Relaxed structures: TaNb2WTe8

In TaNb2WTe8, a fraction x of the Nb atoms was replaced by V. Every composition used one cell of 12 atoms with 2 of these sites, and the atoms and the lattice relaxed.

TaNb2WTe8 (Imm2), relaxed in r2SCAN+rVV10:
{"group": "Imm2", "cell": {"a": 3.664, "b": 27.461, "c": 6.335}, "sites": [["Nb", "4d", 0, 0.2498, 0.0094], ["Ta", "2a", 0, 0, 0.9906], ["Te", "4d", 0, 0.0625, 0.3425], ["Te", "4d", 0, 0.1837, 0.6752], ["Te", "4d", 0, 0.3167, 0.6765], ["Te", "4d", 0, 0.4328, 0.3379], ["W", "2b", 0, 0.5, 0.0217]]}

TaNbVWTe8 (Cm), spin-polarized, relaxed in rVV10:
{"group": "Cm", "cell": {"a": 28.342, "b": 3.706, "c": 6.404, "beta": 103.0}, "sites": [["Nb", "2a", 0.2504, 0.5, 0.7398], ["Ta", "2a", 0.4997, 0.5, 0.0078], ["Te", "2a", 0.0636, 0, 0.7203], ["Te", "2a", 0.0677, 0.5, 0.2276], ["Te", "2a", 0.1841, 0, 0.5036], ["Te", "2a", 0.186, 0.5, 0.0174], ["Te", "2a", 0.3139, 0.5, 0.1461], ["Te", "2a", 0.3166, 0, 0.6338], ["Te", "2a", 0.4315, 0, 0.093], ["Te", "2a", 0.4366, 0.5, 0.5934], ["V", "2a", 0.2499, 0, 0.2446], ["W", "2a", 0.4999, 0, 0.4772]]}

TaV2WTe8 (Imm2), spin-polarized, relaxed in r2SCAN+rVV10:
{"group": "Imm2", "cell": {"a": 3.628, "b": 27.716, "c": 6.274}, "sites": [["Ta", "2a", 0, 0, 0.9907], ["Te", "4d", 0, 0.0625, 0.3431], ["Te", "4d", 0, 0.188, 0.6746], ["Te", "4d", 0, 0.3122, 0.6756], ["Te", "4d", 0, 0.4328, 0.3388], ["V", "4d", 0, 0.2499, 0.0086], ["W", "2b", 0, 0.5, 0.0234]]}
